Relaxed structures: P42/mnm Ti2N(110) on C2/c SrAl4O7(110)

4 cells of Ti2N(110) on 2 of SrAl4O7(110), with [1-1-1] along [1-10]; the film is strained by +4.5% and −3.3% in the plane and +0.0% along its normal. The learned potential PET-MAD placed the film on the substrate, for up to three pairs of terminations. DFT then relaxed up to 6 Å on each side of the interface, with the rest of the substrate held and the rest of the film rigid, and the same atoms of each slab alone.

The interface (48 Al, 32 N, 84 O, 12 Sr and 64 Ti atoms), relaxed in r2SCAN+rVV10:
240
Lattice="-1.8012 7.7044 0 -11.0682 0 0 0 0 48" pbc="T T F"
O -8.053 6.036 6.731
O -2.519 6.036 6.731
O -8.658 1.975 7.248
O -3.124 1.975 7.248
Al -12.146 5.313 7.182
Al -6.612 5.313 7.182
O -10.878 6.394 7.383
O -5.344 6.394 7.383
Sr -10.614 0.814 7.498
Sr -5.08 0.814 7.498
Al -9.27 6.119 7.996
Al -3.736 6.119 7.996
O -6.564 3.835 8.057
O -1.03 3.835 8.057
Al -8.206 3.027 8.479
Al -2.672 3.027 8.479
O -9.335 4.457 8.743
O -3.801 4.457 8.743
O -8.644 7.379 9.011
O -3.11 7.379 9.011
Al -10.879 3.785 9.41
Al -5.345 3.785 9.41
O -10.543 2.111 9.678
O -5.009 2.111 9.678
O -7.761 2.392 10.063
O -2.227 2.392 10.063
Al -7.399 0.696 10.287
Al -1.865 0.696 10.287
O -11.422 4.804 10.676
O -5.888 4.804 10.676
O -8.983 0.021 10.838
O -3.449 0.021 10.838
Al -10.166 1.314 11.18
Al -4.632 1.314 11.18
O -6.221 0.597 11.647
O -0.687 0.597 11.647
Al -10.877 6.133 11.639
Al -5.342 6.133 11.639
Sr -7.753 3.866 12.116
Sr -2.219 3.866 12.116
O -9.305 5.87 12.353
O -3.771 5.87 12.353
O -9.62 2.233 12.527
O -4.086 2.233 12.527
O -12.072 6.279 12.921
O -6.538 6.279 12.921
Al -8.112 7.034 12.911
Al -2.578 7.034 12.911
Al -10.161 2.703 14.101
Al -4.627 2.703 14.101
O -11.735 3.458 14.091
O -6.201 3.458 14.091
O -8.653 7.504 14.485
O -3.119 7.504 14.485
O -8.968 3.868 14.659
O -3.434 3.868 14.659
Sr -10.52 5.871 14.896
Sr -4.986 5.871 14.896
O -10.254 1.434 15.362
O -4.72 1.434 15.362
Al -7.394 3.62 15.372
Al -1.86 3.62 15.372
Al -6.309 0.718 15.836
Al -0.775 0.718 15.836
O -7.487 2.023 16.179
O -1.953 2.023 16.179
O -6.853 4.965 16.316
O -1.319 4.965 16.316
Al -9.076 1.347 16.708
Al -3.542 1.347 16.708
O -10.52 7.37 16.976
O -4.986 7.37 16.976
O -7.753 7.637 17.346
O -2.219 7.637 17.346
Al -7.395 5.956 17.614
Al -1.861 5.956 17.614
O -9.619 2.338 18.006
O -4.085 2.338 18.006
O -8.985 5.28 18.143
O -3.451 5.28 18.143
Al -10.162 6.585 18.486
Al -4.628 6.585 18.486
Al -9.078 3.683 18.949
Al -3.543 3.683 18.949
O -11.752 5.869 18.96
O -6.218 5.869 18.96
Sr -5.952 1.432 19.425
Sr -0.418 1.432 19.425
O -7.504 3.435 19.662
O -1.97 3.435 19.662
O -9.62 7.504 19.837
O -4.086 7.504 19.837
O -10.271 3.845 20.23
O -4.737 3.845 20.23
Al -11.845 4.6 20.221
Al -6.311 4.6 20.221
Al -8.36 0.269 21.411
Al -2.826 0.269 21.411
O -9.934 1.024 21.401
O -4.4 1.024 21.401
O -6.852 5.07 21.795
O -1.318 5.07 21.795
O -7.167 1.433 21.969
O -1.633 1.433 21.969
Sr -8.719 3.437 22.206
Sr -3.185 3.437 22.206
O -4.663 6.689 22.644
Al -11.131 1.193 22.689
Al -5.585 1.195 22.687
O -10.232 6.674 22.651
Al -11.85 5.987 23.129
Al -6.241 5.977 23.109
O -7.42 7.278 23.463
O -1.919 7.321 23.548
O -10.633 2.544 23.639
O -5.066 2.545 23.627
Al -9.01 6.596 23.962
Al -3.551 6.669 24.063
O -3.121 5.002 24.316
O -8.672 4.971 24.422
O -11.476 5.173 24.608
O -5.87 5.203 24.605
Al -11.191 3.498 24.963
Al -5.574 3.519 24.961
O -2.423 0.04 25.25
O -9.493 7.633 25.228
O -7.208 2.935 25.474
O -1.699 2.921 25.649
Al -2.852 4.325 25.909
Al -8.438 4.148 25.959
Al -7.258 1.306 26.181
O -10.043 3.443 26.303
O -4.38 3.493 26.292
Al -1.896 1.255 26.378
Sr -11.463 6.784 26.382
Sr -6.249 6.806 26.408
O -5.64 1.175 26.789
O -0.322 0.789 27.039
O -8.749 1.348 27.148
O -2.655 5.586 27.153
O -7.771 4.961 27.401
O -3.085 1.343 27.716
Al -10.457 2.231 27.685
Al -4.65 2.374 27.749
Ti -6.797 3.859 28.803
Ti -3.72 5.203 28.786
Ti -1.934 7.204 28.86
Ti -8.409 1.166 29.001
Ti -1.906 2.284 29.41
Ti -8.311 6.099 29.406
Ti -4.029 0.288 29.49
Ti -10.755 4.259 29.472
Ti -4.322 3.1 30.698
N -7.193 7.118 30.744
Ti -6.522 1.197 30.79
N -3.045 1.371 30.806
Ti -10.603 1.527 30.807
N -6.315 3.334 30.796
N -0.765 3.255 30.796
N -9.49 5.219 30.761
N -3.967 5.181 30.827
Ti -10.728 6.895 30.821
N -8.583 1.331 30.939
Ti -8.332 3.47 30.902
Ti -1.945 5.008 30.87
Ti -5.961 5.434 30.874
N -12.725 7.122 30.857
Ti -3.673 7.294 30.922
Ti -4.25 0.406 32.223
Ti -1.925 2.326 32.227
Ti -10.671 4.254 32.235
Ti -8.35 6.192 32.241
Ti -8.586 1.334 32.922
Ti -6.266 3.266 32.876
Ti -3.956 5.175 32.895
Ti -12.704 7.112 32.903
Ti -2.214 0.175 34.302
N -9.757 0.384 34.302
N -4.222 0.383 34.302
Ti -6.23 0.591 34.302
Ti -10.965 2.101 34.302
N -7.44 2.31 34.302
N -1.905 2.309 34.302
Ti -3.913 2.517 34.302
Ti -8.649 4.027 34.302
N -10.657 4.235 34.302
N -5.123 4.236 34.302
Ti -1.597 4.443 34.302
Ti -6.332 5.953 34.302
N -8.34 6.161 34.302
N -2.806 6.162 34.302
Ti -10.348 6.37 34.302
Ti -8.597 1.345 35.721
Ti -6.28 3.271 35.721
Ti -3.963 5.197 35.721
Ti -12.715 7.123 35.721
Ti -4.221 0.382 36.373
Ti -1.904 2.308 36.373
Ti -10.655 4.234 36.373
Ti -8.339 6.16 36.373
Ti -6.59 1.131 37.765
N -8.598 1.344 37.793
N -3.063 1.342 37.757
Ti -10.604 1.553 37.762
Ti -4.274 3.058 37.765
N -11.814 3.268 37.757
N -6.281 3.27 37.793
Ti -8.287 3.479 37.762
Ti -1.957 4.984 37.765
N -9.497 5.194 37.757
N -3.964 5.196 37.793
Ti -5.97 5.405 37.762
Ti -10.708 6.91 37.765
N -12.715 7.122 37.793
N -7.181 7.12 37.757
Ti -3.653 7.332 37.762
Ti -4.22 0.377 39.176
Ti -1.903 2.303 39.176
Ti -10.655 4.229 39.176
Ti -8.338 6.155 39.176
Ti -8.594 1.338 39.878
Ti -6.277 3.264 39.878
Ti -3.96 5.19 39.878
Ti -12.711 7.116 39.878
Ti -2.22 0.172 41.116
N -9.755 0.374 41.133
Ti -6.222 0.576 41.117
Ti -10.972 2.099 41.116
N -7.438 2.3 41.133
Ti -3.905 2.502 41.117
Ti -8.655 4.025 41.116
N -5.122 4.226 41.133
Ti -1.588 4.428 41.117
Ti -6.338 5.951 41.116
N -2.805 6.153 41.133
Ti -10.34 6.354 41.117
N -4.221 0.375 41.33
N -1.904 2.301 41.33
N -10.656 4.227 41.33
N -8.339 6.153 41.33

The slab of C2/c SrAl4O7(110) alone (48 Al, 84 O and 12 Sr atoms), relaxed in r2SCAN+rVV10:
144
Lattice="-1.8012 7.7044 0 -11.0682 0 0 0 0 34.56" pbc="T T F"
O -8.053 6.036 6.852
O -2.519 6.036 6.852
Al -12.146 5.313 7.302
Al -6.612 5.313 7.302
O -8.658 1.975 7.369
O -3.124 1.975 7.369
O -10.878 6.394 7.503
O -5.344 6.394 7.503
Sr -10.614 0.814 7.619
Sr -5.08 0.814 7.619
Al -9.27 6.119 8.116
Al -3.736 6.119 8.116
O -6.564 3.835 8.177
O -1.03 3.835 8.177
Al -8.206 3.027 8.6
Al -2.672 3.027 8.6
O -9.335 4.457 8.863
O -3.801 4.457 8.863
O -8.644 7.379 9.131
O -3.11 7.379 9.131
Al -10.879 3.785 9.53
Al -5.345 3.785 9.53
O -10.543 2.111 9.799
O -5.009 2.111 9.799
O -7.761 2.392 10.183
O -2.227 2.392 10.183
Al -7.399 0.696 10.407
Al -1.865 0.696 10.407
O -11.422 4.804 10.796
O -5.888 4.804 10.796
O -8.983 0.021 10.958
O -3.449 0.021 10.958
Al -10.166 1.314 11.3
Al -4.632 1.314 11.3
O -6.221 0.597 11.767
O -0.687 0.597 11.767
Al -10.877 6.133 11.759
Al -5.342 6.133 11.759
Sr -7.753 3.866 12.236
Sr -2.219 3.866 12.236
O -9.305 5.87 12.473
O -3.771 5.87 12.473
O -9.62 2.233 12.647
O -4.086 2.233 12.647
O -12.072 6.279 13.041
O -6.538 6.279 13.041
Al -8.112 7.034 13.032
Al -2.578 7.034 13.032
Al -10.161 2.703 14.221
Al -4.627 2.703 14.221
O -11.735 3.458 14.212
O -6.201 3.458 14.212
O -8.653 7.504 14.605
O -3.119 7.504 14.605
O -8.968 3.868 14.78
O -3.434 3.868 14.78
Sr -10.52 5.871 15.017
Sr -4.986 5.871 15.017
O -10.254 1.434 15.482
O -4.72 1.434 15.482
Al -7.394 3.62 15.493
Al -1.86 3.62 15.493
Al -6.309 0.718 15.956
Al -0.775 0.718 15.956
O -7.487 2.023 16.299
O -1.953 2.023 16.299
O -6.853 4.965 16.436
O -1.319 4.965 16.436
Al -9.076 1.347 16.828
Al -3.542 1.347 16.828
O -10.52 7.37 17.096
O -4.986 7.37 17.096
O -7.753 7.637 17.467
O -2.219 7.637 17.467
Al -7.395 5.956 17.734
Al -1.861 5.956 17.734
O -9.619 2.338 18.127
O -4.085 2.338 18.127
O -8.985 5.28 18.264
O -3.451 5.28 18.264
Al -10.162 6.585 18.607
Al -4.628 6.585 18.607
Al -9.078 3.683 19.07
Al -3.543 3.683 19.07
O -11.752 5.869 19.081
O -6.218 5.869 19.081
Sr -5.952 1.432 19.546
Sr -0.418 1.432 19.546
O -7.504 3.435 19.783
O -1.97 3.435 19.783
O -9.62 7.504 19.957
O -4.086 7.504 19.957
Al -11.845 4.6 20.341
Al -6.311 4.6 20.341
O -10.271 3.845 20.351
O -4.737 3.845 20.351
Al -8.36 0.269 21.531
Al -2.826 0.269 21.531
O -9.934 1.024 21.521
O -4.4 1.024 21.521
O -6.852 5.07 21.915
O -1.318 5.07 21.915
O -7.167 1.433 22.09
O -1.633 1.433 22.09
Sr -8.719 3.437 22.326
Sr -3.185 3.437 22.326
Al -11.13 1.172 22.802
Al -5.596 1.172 22.802
O -10.248 6.704 22.794
O -4.714 6.704 22.794
Al -11.84 5.994 23.261
Al -6.306 5.994 23.26
O -7.488 7.286 23.609
O -1.955 7.286 23.609
O -10.586 2.502 23.769
O -5.052 2.502 23.77
Al -9.073 6.606 24.154
Al -3.539 6.606 24.154
O -8.709 4.912 24.381
O -3.175 4.911 24.382
O -11.464 5.199 24.765
O -5.93 5.2 24.765
Al -11.132 3.525 25.031
Al -5.597 3.526 25.032
O -9.634 7.627 25.43
O -4.101 7.626 25.431
O -7.142 2.846 25.692
O -1.609 2.845 25.69
Al -8.271 4.273 25.959
Al -2.736 4.272 25.96
Al -7.211 1.186 26.444
Al -1.677 1.185 26.444
O -9.914 3.468 26.384
O -4.38 3.47 26.385
Sr -11.408 6.493 26.942
Sr -5.878 6.496 26.941
O -11.137 0.905 27.059
O -5.603 0.907 27.059
Al -9.866 1.982 27.241
Al -4.331 1.983 27.241
O -7.81 5.308 27.198
O -2.27 5.305 27.199
O -8.427 1.273 27.707
O -2.893 1.273 27.707

The strained slab of P42/mnm Ti2N(110) alone (32 N and 64 Ti atoms), relaxed in r2SCAN+rVV10:
96
Lattice="-1.8012 7.7044 0 -11.0682 0 0 0 0 25.6" pbc="T T F"
Ti -8.649 1.331 6.616
Ti -6.332 3.257 6.616
Ti -4.015 5.184 6.616
Ti -1.698 7.11 6.616
Ti -4.28 0.379 7.122
Ti -1.964 2.305 7.122
Ti -10.715 4.232 7.122
Ti -8.398 6.158 7.122
N -3.12 1.339 8.423
N -0.803 3.265 8.423
N -9.554 5.191 8.423
N -7.237 7.117 8.423
Ti -6.637 1.133 8.513
Ti -10.671 1.543 8.508
Ti -4.32 3.059 8.513
Ti -8.354 3.469 8.508
Ti -2.003 4.986 8.513
Ti -6.037 5.395 8.508
Ti -10.755 6.912 8.513
Ti -3.72 7.321 8.508
N -8.654 1.339 8.57
N -6.337 3.265 8.57
N -4.021 5.191 8.57
N -1.704 7.117 8.57
Ti -4.277 0.375 9.902
Ti -1.961 2.301 9.902
Ti -10.712 4.227 9.902
Ti -8.395 6.153 9.902
Ti -8.655 1.34 10.583
Ti -6.338 3.267 10.583
Ti -4.021 5.193 10.583
Ti -1.705 7.119 10.583
Ti -2.27 0.168 11.979
N -9.813 0.377 11.979
N -4.279 0.376 11.98
Ti -6.287 0.585 11.98
Ti -11.022 2.095 11.979
N -7.496 2.303 11.979
N -1.962 2.302 11.98
Ti -3.97 2.511 11.98
Ti -8.705 4.021 11.979
N -10.713 4.228 11.98
N -5.18 4.229 11.979
Ti -1.653 4.437 11.98
Ti -6.388 5.947 11.979
N -8.396 6.154 11.98
N -2.863 6.155 11.979
Ti -10.405 6.363 11.98
Ti -8.653 1.338 13.398
Ti -6.337 3.264 13.398
Ti -4.02 5.19 13.398
Ti -1.703 7.116 13.398
Ti -4.277 0.375 14.051
Ti -1.961 2.301 14.051
Ti -10.712 4.227 14.051
Ti -8.395 6.153 14.051
Ti -6.647 1.125 15.442
N -3.119 1.335 15.434
Ti -10.66 1.547 15.439
Ti -4.33 3.051 15.442
N -0.802 3.261 15.434
Ti -8.343 3.473 15.439
Ti -2.013 4.977 15.442
N -9.554 5.188 15.434
Ti -6.027 5.399 15.439
Ti -10.765 6.903 15.442
N -7.237 7.114 15.434
Ti -3.71 7.325 15.439
N -8.654 1.337 15.47
N -6.337 3.263 15.47
N -4.021 5.189 15.47
N -1.704 7.115 15.47
Ti -4.277 0.37 16.853
Ti -1.96 2.296 16.853
Ti -10.711 4.222 16.853
Ti -8.395 6.148 16.853
Ti -8.65 1.331 17.555
Ti -6.333 3.257 17.555
Ti -4.017 5.183 17.555
Ti -1.7 7.109 17.555
Ti -2.277 0.166 18.793
N -9.812 0.368 18.811
Ti -6.278 0.569 18.794
Ti -11.028 2.092 18.793
N -7.495 2.294 18.811
Ti -3.962 2.495 18.794
Ti -8.711 4.018 18.793
N -5.178 4.22 18.811
Ti -1.645 4.422 18.794
Ti -6.395 5.944 18.793
N -2.861 6.146 18.811
Ti -10.396 6.348 18.794
N -4.277 0.368 19.007
N -1.961 2.294 19.007
N -10.712 4.22 19.007
N -8.395 6.146 19.007

The interface (48 Al, 32 N, 84 O, 12 Sr and 64 Ti atoms), relaxed in r2SCAN+rVV10:
240
Lattice="-1.8012 7.7044 0 -11.0682 0 0 0 0 50.4" pbc="T T F"
O -8.053 6.036 7.57
O -2.519 6.036 7.57
Al -12.146 5.313 8.02
Al -6.612 5.313 8.02
O -8.658 1.975 8.087
O -3.124 1.975 8.087
O -10.878 6.394 8.221
O -5.344 6.394 8.221
Sr -10.614 0.814 8.336
Sr -5.08 0.814 8.336
Al -9.27 6.119 8.834
Al -3.736 6.119 8.834
O -6.564 3.835 8.895
O -1.03 3.835 8.895
Al -8.206 3.027 9.318
Al -2.672 3.027 9.318
O -9.335 4.457 9.581
O -3.801 4.457 9.581
O -8.644 7.379 9.849
O -3.11 7.379 9.849
Al -10.879 3.785 10.249
Al -5.345 3.785 10.249
O -10.543 2.111 10.517
O -5.009 2.111 10.517
O -7.761 2.392 10.901
O -2.227 2.392 10.901
Al -7.399 0.696 11.125
Al -1.865 0.696 11.125
O -11.422 4.804 11.514
O -5.888 4.804 11.514
O -8.983 0.021 11.676
O -3.449 0.021 11.676
Al -10.166 1.314 12.018
Al -4.632 1.314 12.018
O -6.221 0.597 12.485
O -0.687 0.597 12.485
Al -10.877 6.133 12.477
Al -5.342 6.133 12.477
Sr -7.753 3.866 12.954
Sr -2.219 3.866 12.954
O -9.305 5.87 13.191
O -3.771 5.87 13.191
O -9.62 2.233 13.365
O -4.086 2.233 13.365
Al -8.112 7.034 13.75
Al -2.578 7.034 13.75
O -12.072 6.279 13.759
O -6.538 6.279 13.759
Al -10.161 2.703 14.939
Al -4.627 2.703 14.939
O -11.735 3.458 14.93
O -6.201 3.458 14.93
O -8.653 7.504 15.323
O -3.119 7.504 15.323
O -8.968 3.868 15.498
O -3.434 3.868 15.498
Sr -10.52 5.871 15.735
Sr -4.986 5.871 15.735
O -10.254 1.434 16.2
O -4.72 1.434 16.2
Al -7.394 3.62 16.211
Al -1.86 3.62 16.211
Al -6.309 0.718 16.674
Al -0.775 0.718 16.674
O -7.487 2.023 17.017
O -1.953 2.023 17.017
O -6.853 4.965 17.154
O -1.319 4.965 17.154
Al -9.076 1.347 17.546
Al -3.542 1.347 17.546
O -10.52 7.37 17.814
O -4.986 7.37 17.814
O -7.753 7.637 18.185
O -2.219 7.637 18.185
Al -7.395 5.956 18.452
Al -1.861 5.956 18.452
O -9.619 2.338 18.845
O -4.085 2.338 18.845
O -8.985 5.28 18.982
O -3.451 5.28 18.982
Al -10.162 6.585 19.325
Al -4.628 6.585 19.325
Al -9.078 3.683 19.788
Al -3.543 3.683 19.788
O -11.752 5.869 19.799
O -6.218 5.869 19.799
Sr -5.952 1.432 20.264
Sr -0.418 1.432 20.264
O -7.504 3.435 20.501
O -1.97 3.435 20.501
O -9.62 7.504 20.675
O -4.086 7.504 20.675
O -10.271 3.845 21.069
O -4.737 3.845 21.069
Al -11.845 4.6 21.059
Al -6.311 4.6 21.059
Al -8.36 0.269 22.249
Al -2.826 0.269 22.249
O -9.934 1.024 22.239
O -4.4 1.024 22.239
O -6.852 5.07 22.633
O -1.318 5.07 22.633
O -7.167 1.433 22.808
O -1.633 1.433 22.808
Sr -8.719 3.437 23.044
Sr -3.185 3.437 23.044
Al -11.139 1.186 23.517
Al -5.59 1.181 23.516
O -10.25 6.725 23.54
O -4.706 6.699 23.513
Al -11.871 6.03 23.96
Al -6.29 5.977 23.977
O -7.477 7.288 24.349
O -1.979 7.312 24.33
O -5.019 2.538 24.409
O -10.647 2.544 24.468
Al -9.057 6.57 24.872
Al -3.564 6.642 24.911
O -8.669 4.909 25.165
O -3.164 4.966 25.199
O -11.51 5.236 25.451
O -5.934 5.172 25.472
Al -5.597 3.477 25.73
Al -11.222 3.56 25.716
O -2.39 0 26.125
O -7.217 2.721 26.081
O -9.513 7.424 26.302
O -1.634 2.935 26.553
Al -8.308 4.039 26.649
Al -2.931 4.228 26.771
Al -7.288 1.224 27.063
O -4.43 3.318 27.058
O -10.059 3.651 27.07
Al -1.861 1.234 27.229
Sr -6.216 6.829 27.396
Sr -11.279 6.286 27.64
O -0.208 0.846 27.809
O -5.784 1.072 27.901
O -8.703 1.61 28.029
O -7.447 4.641 28.055
O -2.657 5.35 28.103
Al -10.372 2.367 28.263
O -3.054 1.322 28.492
Al -4.592 2.233 28.547
Ti -6.453 4.145 29.658
Ti -3.844 5.53 29.668
Ti -11.048 0.213 29.786
Ti -8.582 1.812 29.937
Ti -2.344 0.922 30.956
N -4.327 0.984 31.038
N -10.744 4.892 31.009
N -2.932 6.803 30.966
Ti -11.054 2.788 31.058
N -7.464 2.971 31.07
N -1.993 2.96 31.098
N -5.179 4.862 31.123
Ti -6.432 6.578 31.138
N -8.419 6.78 31.119
N -9.857 0.995 31.222
Ti -6.302 1.14 31.231
Ti -3.987 3.13 31.212
Ti -8.748 4.694 31.196
Ti -1.659 5.027 31.241
Ti -10.418 6.958 31.208
Ti -11.069 0.045 32.522
Ti -6.357 3.91 32.514
Ti -4.052 5.877 32.493
Ti -8.696 2.03 32.566
Ti -4.26 0.953 33.164
Ti -1.944 2.877 33.202
Ti -10.697 4.808 33.188
Ti -8.389 6.737 33.225
Ti -2.018 5.604 34.542
N -10.977 0.015 34.587
N -5.428 0.022 34.605
Ti -1.927 0.218 34.617
Ti -6.644 1.75 34.562
N -3.131 1.941 34.596
N -8.66 1.952 34.604
Ti -10.688 2.14 34.619
Ti -4.318 3.683 34.553
N -11.869 3.868 34.603
N -6.333 3.869 34.588
Ti -8.348 4.08 34.606
N -9.575 5.799 34.612
N -4.024 5.796 34.579
Ti -6.041 5.996 34.59
Ti -10.763 7.534 34.571
Ti -4.283 0.981 36.005
Ti -1.966 2.907 36.005
Ti -10.718 4.833 36.005
Ti -8.401 6.76 36.005
Ti -10.975 0.018 36.658
Ti -8.658 1.945 36.658
Ti -6.342 3.871 36.658
Ti -4.025 5.797 36.658
Ti -2.275 0.776 38.066
N -9.817 0.979 38.053
N -4.284 0.98 38.066
Ti -6.291 1.182 38.067
Ti -11.026 2.702 38.066
N -7.5 2.905 38.053
N -1.967 2.906 38.066
Ti -3.975 3.108 38.067
Ti -8.71 4.628 38.066
N -10.718 4.832 38.066
N -5.184 4.831 38.053
Ti -1.658 5.034 38.067
Ti -6.393 6.554 38.066
N -8.402 6.758 38.066
N -2.867 6.757 38.053
Ti -10.409 6.96 38.067
Ti -10.975 0.015 39.459
Ti -8.658 1.941 39.459
Ti -6.342 3.867 39.459
Ti -4.025 5.793 39.459
Ti -4.279 0.975 40.131
Ti -1.962 2.901 40.131
Ti -10.714 4.827 40.131
Ti -8.397 6.753 40.131
Ti -1.894 0.186 41.485
Ti -6.668 1.763 41.485
Ti -10.645 2.112 41.485
Ti -4.351 3.689 41.485
Ti -8.329 4.038 41.485
Ti -2.035 5.615 41.485
Ti -6.012 5.964 41.485
Ti -10.786 7.541 41.485
N -10.973 0.01 41.584
N -5.439 0.011 41.574
N -8.656 1.936 41.584
N -3.123 1.937 41.574
N -11.874 3.864 41.574
N -6.339 3.862 41.584
N -9.557 5.79 41.574
N -4.023 5.788 41.584
Ti -4.279 0.974 42.86
Ti -1.962 2.9 42.86
Ti -10.713 4.826 42.86
Ti -8.397 6.752 42.86

The strained slab of P42/mnm Ti2N(110) alone (32 N and 64 Ti atoms), relaxed in r2SCAN+rVV10:
96
Lattice="-1.8012 7.7044 0 -11.0682 0 0 0 0 26.88" pbc="T T F"
Ti -10.994 0.016 6.952
Ti -8.678 1.943 6.952
Ti -6.361 3.869 6.952
Ti -4.044 5.795 6.952
Ti -2.307 0.824 8.235
N -9.836 0.98 8.232
N -4.302 0.979 8.169
Ti -6.297 1.135 8.235
Ti -11.059 2.75 8.235
N -7.519 2.906 8.232
N -1.985 2.905 8.169
Ti -3.98 3.061 8.235
Ti -8.742 4.676 8.235
N -10.737 4.832 8.169
N -5.203 4.832 8.232
Ti -1.664 4.987 8.235
Ti -6.425 6.603 8.235
N -8.42 6.758 8.169
N -2.886 6.758 8.232
Ti -10.415 6.913 8.235
Ti -10.995 0.017 9.642
Ti -8.678 1.943 9.642
Ti -6.361 3.869 9.642
Ti -4.045 5.795 9.642
Ti -4.302 0.979 10.308
Ti -1.985 2.905 10.308
Ti -10.737 4.832 10.308
Ti -8.42 6.758 10.308
N -10.994 0.017 11.703
N -5.46 0.016 11.707
Ti -1.944 0.214 11.702
Ti -6.66 1.745 11.702
N -8.678 1.943 11.703
N -3.144 1.943 11.707
Ti -10.696 2.14 11.702
Ti -4.343 3.671 11.702
N -11.895 3.869 11.707
N -6.361 3.869 11.703
Ti -8.379 4.066 11.702
Ti -2.026 5.597 11.702
N -9.578 5.795 11.707
N -4.044 5.795 11.703
Ti -6.062 5.992 11.702
Ti -10.778 7.523 11.702
Ti -4.302 0.98 13.115
Ti -1.985 2.906 13.115
Ti -10.737 4.832 13.115
Ti -8.42 6.758 13.115
Ti -10.994 0.017 13.768
Ti -8.677 1.943 13.768
Ti -6.361 3.869 13.768
Ti -4.044 5.795 13.768
Ti -2.294 0.774 15.175
N -9.836 0.977 15.163
N -4.303 0.979 15.176
Ti -6.31 1.18 15.177
Ti -11.045 2.7 15.175
N -7.519 2.903 15.163
N -1.986 2.905 15.176
Ti -3.993 3.106 15.177
Ti -8.728 4.627 15.175
N -10.737 4.831 15.176
N -5.202 4.829 15.163
Ti -1.677 5.032 15.177
Ti -6.412 6.553 15.175
N -8.421 6.757 15.176
N -2.886 6.755 15.163
Ti -10.428 6.959 15.177
Ti -10.994 0.013 16.569
Ti -8.677 1.939 16.569
Ti -6.361 3.865 16.569
Ti -4.044 5.791 16.569
Ti -4.298 0.973 17.241
Ti -1.981 2.899 17.241
Ti -10.733 4.825 17.241
Ti -8.416 6.751 17.241
Ti -1.913 0.184 18.595
Ti -6.687 1.761 18.595
Ti -10.664 2.11 18.595
Ti -4.37 3.687 18.595
Ti -8.348 4.036 18.595
Ti -2.054 5.613 18.595
Ti -6.031 5.963 18.595
Ti -10.805 7.54 18.595
N -10.992 0.008 18.694
N -5.458 0.01 18.684
N -8.675 1.934 18.694
N -3.141 1.936 18.684
N -11.893 3.862 18.684
N -6.358 3.861 18.694
N -9.576 5.788 18.684
N -4.042 5.787 18.694
Ti -4.298 0.972 19.97
Ti -1.981 2.898 19.97
Ti -10.732 4.824 19.97
Ti -8.416 6.75 19.97
